Relaxed structures from a DFT study of a Si dangling bond (backed by two Si and one O) near the interface of Al-doped HfO2/SiO2 on Si(001)

They can include metastable forms and reference structures, such as a clean host or a free molecule. Learned potentials proposed many of the starting structures, and made any amorphous part.

A periodic cell (Al4H3Hf30O130Si122, net moment 1 μB), relaxed in HSE06:
289
Lattice="10.8885 0 0 0 10.8885 0 1.0586 -0.7859 38.2747" pbc="T T T"
O 0.194 5.341 0.021
O 8.327 8.019 0.004
O 2.992 2.799 0.159
Si 9.416 9.186 0.297
Si 1.984 1.549 0.414
Si 9.965 4.232 0.512
Si 1.238 6.489 0.547
Si 6.475 0.756 0.582
Si 7.266 6.923 0.568
Si 4.12 3.844 0.677
Si 4.828 9.93 0.667
Si 0.252 2.591 1.688
Si 0.119 8.129 1.748
Si 8.335 10.766 1.705
Si 3.013 -0.038 1.805
Si 5.705 8.121 1.845
Si 5.657 2.575 1.863
Si 2.89 5.421 1.856
Si 8.418 5.365 1.858
Si 9.731 1.264 3.038
Si 7.033 3.984 3.147
Si 1.567 9.469 3.064
Si 1.556 3.973 3.158
Si 4.289 6.778 3.156
Si 9.73 6.769 3.212
Si 7.074 9.432 3.22
Si 4.28 1.297 3.268
Si 0.211 -0.064 4.439
Si 5.676 -0.085 4.544
Si 8.411 2.633 4.469
Si 0.213 5.365 4.505
Si 5.659 5.377 4.479
Si 2.913 8.132 4.485
Si 2.915 2.67 4.566
Si 8.388 8.091 4.591
Si 1.579 6.74 5.842
Si 1.542 1.286 5.867
Si 7.039 1.303 5.855
Si 4.305 4.039 5.863
Si 9.733 4.011 5.86
Si 6.997 6.721 5.892
Si 4.278 9.461 5.879
Si 9.771 9.479 5.86
Si 2.918 -0.06 7.23
Si 8.395 -0.056 7.199
Si 0.2 2.658 7.226
Si 5.664 2.666 7.202
Si 2.948 5.401 7.202
Si 8.372 5.364 7.234
Si 0.218 8.097 7.203
Si 5.633 8.095 7.235
Si 1.588 4.038 8.549
Si 4.299 1.315 8.572
Si 9.726 1.292 8.577
Si 7.003 4.01 8.586
Si 4.277 6.738 8.594
Si 9.738 6.754 8.579
Si 1.551 9.454 8.573
Si 7.019 9.486 8.551
Si 11.07 -0.08 9.927
Si 5.676 -0.04 9.926
Si 8.357 2.634 9.924
Si 2.932 2.681 9.921
Si 5.644 5.378 9.935
Si 11.132 5.398 9.916
Si 2.908 8.107 9.924
Si 8.363 8.135 9.92
Si 1.557 1.29 11.237
Si 9.756 3.999 11.203
Si 4.284 9.477 11.229
Si 7.026 1.3 11.345
Si 4.293 4.023 11.308
Si 1.572 6.768 11.323
Si 6.988 6.782 11.26
Si 9.692 9.491 11.327
Si 8.421 5.402 12.494
Si 2.952 -0.037 12.571
Si 11.056 2.613 12.582
Si 5.588 8.13 12.623
Si 5.661 2.676 12.682
Si 2.964 5.412 12.666
Si 11.069 8.138 12.662
Si 8.348 -0.062 12.764
Si 1.55 3.996 13.867
Si 7.055 4.137 13.902
Si 1.581 9.524 13.948
Si 4.29 1.285 14.004
Si 9.691 6.738 13.953
Si 9.73 1.326 14.106
Si 4.3 6.761 14.09
Si 6.905 9.453 14.065
Si 7.88 7.63 15.142
Si 2.739 2.523 15.225
Si 10.886 5.128 15.174
Si 6.221 5.907 15.203
Si 0.583 0.258 15.323
Si 8.581 3.043 15.274
Si 3.031 8.323 15.336
Si 5.261 10.539 15.415
O 1.639 1.423 15.75
O 9.76 4.084 15.722
O 4.15 9.406 15.818
H 3.349 3.185 16.404
O 0.807 5.639 16.483
H 8.232 7.954 16.542
O 7.792 2.682 16.658
O 2.259 7.792 16.677
O 5.682 0.28 16.846
O 6.117 5.432 16.77
O 11.148 10.45 16.767
Si 1.177 6.867 17.445
O 9.691 1.425 17.817
O 10.698 7.642 17.804
Si 10.5 0.084 18.141
Si 8.282 2.144 18.099
O 4.029 5.146 18.232
Si 5.577 5.591 18.27
Si 5.991 0.111 18.43
O 7.196 1.151 18.706
O 6.52 9.508 18.709
O 9.518 9.812 18.671
O 1.771 6.305 18.83
O 5.709 7.095 18.817
O 8.276 7.577 18.967
Si 9.743 8.235 18.954
O 8.527 3.28 19.221
O 0.651 0.416 19.349
O 6.345 4.634 19.305
O 4.785 0.462 19.43
Si 2.908 5.305 19.375
Si 6.803 8.108 19.43
O 2.259 3.85 19.707
Si 7.553 4.104 20.207
O 10.432 8.079 20.404
O 3.566 5.917 20.72
O 8.475 5.314 20.801
Si 11.127 0.758 20.878
O 9.499 0.982 20.954
O 6.742 8.177 21.041
Si 2.237 3.104 21.14
O 6.819 0.211 21.319
O 0.93 2.145 21.337
Hf 4.829 0.722 21.399
O 3.55 2.256 21.438
O 6.906 3.253 21.439
Si 8.281 0.459 21.854
O 0.607 10.409 21.856
Si 9.072 5.683 22.243
O 1.877 7.907 22.194
Hf 10.857 8.582 22.218
O 3.817 10.184 22.211
O 2.071 4.286 22.269
O 10.624 5.436 22.525
Hf 2.955 6.329 22.523
Al 7.586 8.478 22.488
O 8.809 9.864 22.512
O 8.939 7.3 22.638
O 8.102 1.33 23.233
O 8.15 4.807 23.284
O 5.277 1.544 23.397
Hf 6.785 2.954 23.401
O 4.165 7.56 23.507
Al 0.819 4.453 23.57
Hf 2.881 9.346 23.659
O 6.926 8.883 24.073
O 0.761 8.782 24.241
O 5.134 3.83 24.34
O 1.867 5.772 24.278
O 10.382 3.76 24.602
Hf 8.52 -0.291 24.681
O 2.681 0.365 24.673
O 10.28 0.588 24.679
O 2.008 3.191 24.679
Hf 3.844 2.147 24.783
Hf 5.533 7.845 25.239
Hf 8.729 5.039 25.255
O 6.916 6.122 25.303
O 7.518 3.365 25.38
O 3.938 9.205 25.432
Hf 11.209 2.081 25.464
O 10.169 6.271 25.8
O 7.578 0.798 25.897
O 4.288 6.197 25.923
Hf 11.014 8.12 26.028
O 9.277 9.269 26.035
Hf 2.464 5.153 26.082
Hf 5.7 4.686 26.158
O 4.449 1.241 26.477
O 3.855 3.71 26.633
Hf 2.982 -0.26 26.726
O 1.611 1.437 26.864
O 1.526 6.745 27.015
O 6.248 8.435 27.02
O 1.431 9.283 27.122
Hf 8.065 2.206 27.204
O 10.079 2.193 27.19
O 0.952 4.231 27.155
O 8.662 4.599 27.357
O 6.25 3.197 27.597
O 6.097 5.802 27.921
O 10.019 7.654 27.887
Hf 10.407 5.622 28.007
Hf 8.732 9.248 28.049
O 3.818 9.042 28.235
Hf 4.429 2.337 28.343
O 7.942 0.32 28.357
Hf 0.981 2.57 28.518
O 3.09 0.722 28.623
Hf 5.602 7.636 28.738
Hf 2.026 7.937 28.664
O 3.604 6.574 29.03
O 2.774 3.355 29.12
O 10.219 9.986 29.079
Hf 7.095 4.662 29.205
O 7.636 8.215 29.337
O 7.947 2.775 29.441
O 5.419 0.89 29.511
O 10.824 4.049 29.486
O 11.656 6.532 29.611
O 5.21 3.848 29.834
O 8.912 5.726 29.773
Hf 3.849 -0.606 29.942
Hf 7.401 1.021 30.103
O 1.868 9.432 30.142
Hf 3.595 4.983 30.233
O 0.84 1.493 30.319
O 6.453 6.281 30.454
O 5.052 8.645 30.489
Al 8.082 7.064 30.74
Hf 10.954 -0.438 30.78
Hf 10.93 5.317 31.054
O 8.914 0.155 31.166
O 1.97 4.816 31.467
O 3.82 -0.107 31.831
O 4.04 6.112 31.825
O 6.56 0.277 31.851
Al 1.223 2.184 31.935
O 9.477 6.601 32.036
O 7.489 8.222 32.004
O 10.107 9.142 32.243
Hf 5.44 7.589 32.272
O 10.882 3.447 32.386
O 0.931 7.032 32.541
Si 5.151 -0.024 32.695
O 11.467 0.646 32.656
O 2.766 2.457 32.66
Hf 7.969 9.991 32.769
Si 10.384 7.678 32.908
O 7.294 3.435 33.172
O 6.28 6.027 33.227
Hf 2.556 6 33.267
O 5.684 9.444 33.262
O 3.531 7.972 33.381
O 5.117 1.356 33.508
O 9.172 1.414 33.63
O 4.702 3.898 33.555
Si 3.95 2.463 33.735
Si 6.199 4.538 33.774
Si 10.694 0.927 34.06
Si 10.96 3.704 34.054
Si 8.307 2.714 34.239
O 1.069 4.905 34.231
O 10.116 7.961 34.502
O 9.431 3.842 34.595
O 3.503 -0.47 34.692
O 7.619 -0.474 34.694
O 11.422 2.241 34.668
Si 3.215 8.831 34.733
O 10.673 -0.368 34.997
O 3.477 5.84 35.017
O 1.631 8.615 34.99
O 3.513 2.088 35.262
O 6.615 4.57 35.32
Si 11.022 8.984 35.442
O 7.503 2.041 35.453
Si 7.088 0.514 35.863
Si 3.894 0.618 35.866
O 4.037 8.194 35.963
O 5.482 0.457 36.168
Si 3.904 6.617 36.343
Si 6.38 4.947 36.847
O 5.309 6.139 36.966
O 10.865 8.874 37.034
O 2.928 0.238 37.123
O 7.85 0.215 37.257
O 7.759 5.431 37.492
O 2.803 6.486 37.499
H 5.6 8.826 37.528
O 5.861 3.633 37.599

A periodic cell (Al4H3Hf30O130Si122, charge -1), relaxed in HSE06:
289
Lattice="10.8885 0 0 0 10.8885 0 1.0586 -0.7859 38.2747" pbc="T T T"
O 8.316 8.02 0.008
O 3.006 2.776 0.146
Si 9.887 4.159 0.092
Si 9.413 9.172 0.316
Si 1.939 1.573 0.437
Si 1.217 6.461 0.53
Si 6.477 0.755 0.6
Si 7.305 6.878 0.598
Si 4.108 3.841 0.676
Si 4.833 9.924 0.683
Si 0.176 2.692 1.606
Si 8.347 10.773 1.714
Si 3.002 -0.033 1.797
Si 8.526 5.276 1.764
Si 0.114 8.102 1.754
Si 5.722 8.102 1.844
Si 5.666 2.587 1.863
Si 2.873 5.412 1.858
Si 9.766 1.295 3.003
Si 1.53 3.948 3.132
Si 7.07 4.014 3.105
Si 4.287 6.769 3.147
Si 1.565 9.46 3.053
Si 9.705 6.729 3.187
Si 7.08 9.428 3.217
Si 4.279 1.299 3.257
Si 0.209 -0.061 4.416
Si 8.416 2.634 4.439
Si 5.678 -0.084 4.533
Si 2.909 2.673 4.548
Si 0.215 5.36 4.487
Si 5.67 5.368 4.455
Si 2.913 8.126 4.474
Si 8.397 8.076 4.575
Si 1.545 1.281 5.849
Si 7.048 1.307 5.836
Si 4.31 4.035 5.844
Si 9.735 4.006 5.842
Si 1.578 6.733 5.829
Si 9.773 9.475 5.84
Si 6.997 6.717 5.876
Si 4.28 9.457 5.866
Si 2.919 -0.062 7.217
Si 8.398 -0.058 7.182
Si 0.201 2.654 7.21
Si 5.669 2.664 7.187
Si 2.952 5.396 7.186
Si 8.373 5.359 7.219
Si 0.22 8.095 7.189
Si 5.636 8.091 7.222
Si 1.59 4.034 8.535
Si 7.022 9.484 8.537
Si 4.303 1.313 8.558
Si 9.728 1.289 8.563
Si 7.006 4.007 8.575
Si 4.279 6.734 8.582
Si 9.74 6.751 8.565
Si 1.552 9.45 8.562
Si 11.071 -0.083 9.917
Si 5.678 -0.043 9.915
Si 8.359 2.631 9.914
Si 2.934 2.678 9.909
Si 5.646 5.374 9.925
Si 11.134 5.394 9.904
Si 2.91 8.103 9.914
Si 8.365 8.132 9.909
Si 1.559 1.288 11.229
Si 9.757 3.996 11.194
Si 4.286 9.473 11.22
Si 7.028 1.297 11.335
Si 4.295 4.019 11.299
Si 1.574 6.764 11.313
Si 6.991 6.779 11.251
Si 9.694 9.487 11.318
Si 8.423 5.398 12.488
Si 2.953 -0.041 12.563
Si 11.058 2.611 12.576
Si 5.59 8.128 12.615
Si 5.662 2.673 12.675
Si 2.965 5.407 12.658
Si 11.07 8.135 12.654
Si 8.349 -0.065 12.756
Si 1.551 3.993 13.864
Si 7.056 4.135 13.898
Si 9.693 6.734 13.947
Si 1.581 9.521 13.943
Si 4.291 1.281 13.999
Si 9.731 1.324 14.101
Si 4.301 6.758 14.083
Si 6.907 9.45 14.061
Si 7.882 7.627 15.137
Si 2.739 2.518 15.219
Si 10.887 5.125 15.17
Si 6.221 5.906 15.198
Si 0.584 0.256 15.318
Si 8.583 3.042 15.27
Si 3.033 8.321 15.327
Si 5.261 10.534 15.411
O 9.762 4.081 15.726
O 1.64 1.419 15.754
O 4.15 9.403 15.822
H 3.349 3.177 16.4
O 0.801 5.635 16.488
H 8.232 7.946 16.539
O 7.795 2.685 16.661
O 2.259 7.79 16.674
O 5.681 0.27 16.85
O 6.118 5.439 16.773
O 11.148 10.451 16.77
Si 1.179 6.866 17.441
O 9.689 1.423 17.829
O 10.704 7.642 17.814
Si 10.503 0.084 18.142
Si 8.28 2.146 18.101
O 4.036 5.144 18.247
Si 5.583 5.594 18.271
Si 5.991 0.109 18.431
O 7.189 1.157 18.709
O 6.528 9.511 18.723
O 9.523 9.812 18.682
O 1.777 6.309 18.829
O 5.713 7.096 18.83
O 8.282 7.576 18.983
Si 9.749 8.235 18.961
O 8.528 3.277 19.23
O 6.354 4.64 19.309
O 0.652 0.418 19.355
O 4.787 0.455 19.439
Si 2.91 5.31 19.38
Si 6.808 8.109 19.44
O 2.256 3.856 19.716
Si 7.556 4.103 20.213
O 10.437 8.082 20.414
O 3.561 5.922 20.73
O 8.482 5.31 20.811
Si 11.127 0.76 20.882
O 9.499 0.984 20.966
Si 2.239 3.106 21.145
O 6.746 8.177 21.053
O 6.82 0.212 21.33
O 0.93 2.147 21.342
Hf 4.83 0.72 21.406
O 3.551 2.254 21.436
O 6.905 3.257 21.448
Si 8.282 0.46 21.865
O 0.609 10.413 21.862
O 1.877 7.908 22.206
Hf 10.859 8.586 22.228
O 3.817 10.183 22.222
O 2.076 4.283 22.28
Si 9.076 5.68 22.254
O 10.628 5.428 22.534
Hf 2.954 6.329 22.535
Al 7.59 8.476 22.5
O 8.81 9.864 22.523
O 8.944 7.298 22.647
O 8.101 1.331 23.243
O 8.152 4.808 23.294
O 5.274 1.546 23.406
Hf 6.782 2.956 23.411
O 4.165 7.559 23.516
Al 0.823 4.446 23.582
Hf 2.883 9.347 23.674
O 6.929 8.881 24.084
O 5.132 3.833 24.346
O 1.869 5.768 24.288
O 0.762 8.785 24.252
O 10.38 3.76 24.612
Hf 8.521 -0.288 24.694
O 2.686 0.363 24.684
O 10.28 0.593 24.691
O 2.003 3.185 24.684
Hf 3.842 2.148 24.799
Hf 8.731 5.038 25.268
O 6.917 6.121 25.311
Hf 5.535 7.843 25.254
O 7.515 3.365 25.388
O 3.94 9.203 25.444
Hf 11.206 2.085 25.484
O 10.169 6.275 25.8
O 7.577 0.798 25.909
O 4.289 6.198 25.932
Hf 11.012 8.121 26.041
O 9.278 9.275 26.047
Hf 2.463 5.155 26.096
Hf 5.7 4.685 26.167
O 4.45 1.239 26.489
O 3.853 3.708 26.633
Hf 2.983 -0.261 26.744
O 1.612 1.437 26.876
O 1.524 6.746 27.026
O 6.249 8.433 27.031
O 1.431 9.283 27.133
Hf 8.063 2.204 27.221
O 10.076 2.192 27.206
O 0.949 4.229 27.157
O 8.662 4.598 27.363
O 6.248 3.196 27.603
O 6.095 5.8 27.927
O 10.012 7.652 27.891
Hf 10.409 5.622 28.026
Hf 8.732 9.251 28.066
O 3.818 9.046 28.244
O 7.937 0.324 28.37
Hf 4.431 2.338 28.359
Hf 0.986 2.571 28.538
O 3.089 0.723 28.636
Hf 2.026 7.937 28.68
Hf 5.604 7.636 28.756
O 3.605 6.575 29.042
O 2.778 3.361 29.124
O 10.221 9.987 29.086
Hf 7.095 4.665 29.215
O 7.947 2.777 29.446
O 7.637 8.218 29.35
O 5.418 0.891 29.52
O 10.83 4.055 29.493
O 11.651 6.537 29.616
O 5.213 3.844 29.844
O 8.909 5.728 29.778
Hf 3.849 -0.606 29.958
Hf 7.4 1.025 30.122
O 1.868 9.432 30.15
O 0.841 1.497 30.331
Hf 3.602 4.988 30.255
O 6.451 6.28 30.455
O 5.049 8.645 30.499
Hf 10.949 -0.436 30.797
Al 8.08 7.064 30.758
Hf 10.937 5.318 31.079
O 8.914 0.159 31.169
O 1.974 4.823 31.468
O 3.819 -0.104 31.841
O 4.039 6.123 31.836
O 6.556 0.278 31.86
Al 1.216 2.183 31.958
O 9.473 6.601 32.044
O 7.482 8.223 32.017
O 10.102 9.139 32.24
Hf 5.433 7.598 32.299
O 10.878 3.458 32.381
O 0.926 7.031 32.534
Si 5.145 -0.012 32.716
O 11.454 0.641 32.659
O 2.766 2.464 32.662
Hf 7.963 9.996 32.79
Si 10.383 7.68 32.916
O 7.28 3.434 33.171
O 6.274 6.03 33.233
Hf 2.557 6.013 33.291
O 5.682 9.454 33.275
O 3.528 7.989 33.382
O 5.117 1.381 33.5
O 9.163 1.416 33.633
O 4.689 3.916 33.571
Si 3.944 2.475 33.75
Si 6.196 4.541 33.79
Si 10.683 0.928 34.071
Si 10.95 3.71 34.062
Si 8.293 2.717 34.248
O 1.058 4.916 34.219
O 10.113 7.963 34.504
O 11.429 2.245 34.642
O 9.419 3.848 34.578
O 7.614 -0.474 34.7
O 3.495 -0.45 34.688
Si 3.209 8.851 34.739
O 10.661 -0.372 34.996
O 3.457 5.872 35.036
O 1.623 8.623 34.977
O 3.507 2.094 35.268
O 6.635 4.568 35.324
O 7.487 2.035 35.45
Si 11.018 8.984 35.459
Si 7.079 0.511 35.88
Si 3.878 0.625 35.891
O 4.041 8.219 35.958
O 5.471 0.455 36.156
Si 3.913 6.645 36.365
Si 6.391 4.952 36.858
O 5.337 6.166 36.926
O 10.865 8.864 37.04
O 2.909 0.238 37.131
O 7.839 0.202 37.263
O 7.763 5.426 37.507
O 2.843 6.534 37.54
H 5.623 8.833 37.537
O 5.828 3.648 37.589
O 1.279 4.558 38.206
